Relaxed crystal structures

ScTeBr (Pmmn), relaxed in r2SCAN+rVV10:
{"group": "Pmmn", "origin": 1, "cell": {"a": 3.949, "b": 5.808, "c": 7.923}, "sites": [["Sc", "2a", 0, 0, 0.1427], ["Te", "2b", 0, 0.5, 0.1273], ["Br", "2b", 0, 0.5, 0.631]]}

MgSc2Te2Br4 (C2/m), relaxed in r2SCAN+rVV10:
{"group": "C2/m", "cell": {"a": 17.719, "b": 3.918, "c": 7.854, "beta": 103.44}, "sites": [["Mg", "2a", 0, 0, 0], ["Sc", "4i", 0.6665, 0, 0.8235], ["Te", "4i", 0.1675, 0, 0.096], ["Br", "4i", 0.5065, 0, 0.766], ["Br", "4i", 0.1561, 0, 0.589]]}

MgSc2Te2I4 (C2/m), relaxed in r2SCAN+rVV10:
{"group": "C2/m", "cell": {"a": 18.123, "b": 4.102, "c": 8.443, "beta": 103.27}, "sites": [["Mg", "2a", 0, 0, 0], ["Sc", "4i", 0.6718, 0, 0.8324], ["Te", "4i", 0.166, 0, 0.0734], ["I", "4i", 0.5017, 0, 0.756], ["I", "4i", 0.1662, 0, 0.5876]]}

Y2MgTe2Br4 (C2/m), relaxed in r2SCAN:
{"group": "C2/m", "cell": {"a": 18.136, "b": 4.165, "c": 8.343, "beta": 102.8}, "sites": [["Mg", "2a", 0, 0, 0], ["Y", "4i", 0.666, 0, 0.8195], ["Te", "4i", 0.1631, 0, 0.0873], ["Br", "4i", 0.504, 0, 0.7802], ["Br", "4i", 0.1546, 0, 0.588]]}

CaY2Te2Br4 (C2/m), relaxed in r2SCAN:
{"group": "C2/m", "cell": {"a": 19.005, "b": 4.249, "c": 8.325, "beta": 104.69}, "sites": [["Ca", "2a", 0, 0, 0], ["Y", "4i", 0.6663, 0, 0.8216], ["Te", "4i", 0.1694, 0, 0.0906], ["Br", "4i", 0.5092, 0, 0.7644], ["Br", "4i", 0.1535, 0, 0.5914]]}

CaSc2Te2Br4 (C2/m), relaxed in r2SCAN:
{"group": "C2/m", "cell": {"a": 18.629, "b": 4.038, "c": 8.153, "beta": 104.85}, "sites": [["Ca", "2a", 0, 0, 0], ["Sc", "4i", 0.6678, 0, 0.8289], ["Te", "4i", 0.1728, 0, 0.0912], ["Br", "4i", 0.5137, 0, 0.7572], ["Br", "4i", 0.1579, 0, 0.6057]]}

CaY2Te2Br4 (C2/m), relaxed in r2SCAN+rVV10:
{"group": "C2/m", "cell": {"a": 18.858, "b": 4.215, "c": 8.061, "beta": 105.27}, "sites": [["Ca", "2a", 0, 0, 0], ["Y", "4i", 0.665, 0, 0.8155], ["Te", "4i", 0.1696, 0, 0.0944], ["Br", "4i", 0.507, 0, 0.7547], ["Br", "4i", 0.1523, 0, 0.5771]]}

SrY2Te2Br4 (C2/m), relaxed in r2SCAN:
{"group": "C2/m", "cell": {"a": 19.661, "b": 4.312, "c": 8.365, "beta": 107}, "sites": [["Sr", "2a", 0, 0, 0], ["Y", "4i", 0.6663, 0, 0.8198], ["Te", "4i", 0.1733, 0, 0.0883], ["Br", "4i", 0.5127, 0, 0.7519], ["Br", "4i", 0.1516, 0, 0.5909]]}

CaLu2Te2Br4 (C2/m), relaxed in r2SCAN+rVV10:
{"group": "C2/m", "cell": {"a": 18.696, "b": 4.129, "c": 8.008, "beta": 105.44}, "sites": [["Ca", "2a", 0, 0, 0], ["Lu", "4i", 0.6654, 0, 0.8216], ["Te", "4i", 0.1708, 0, 0.0977], ["Br", "4i", 0.5089, 0, 0.7515], ["Br", "4i", 0.1532, 0, 0.5854]]}
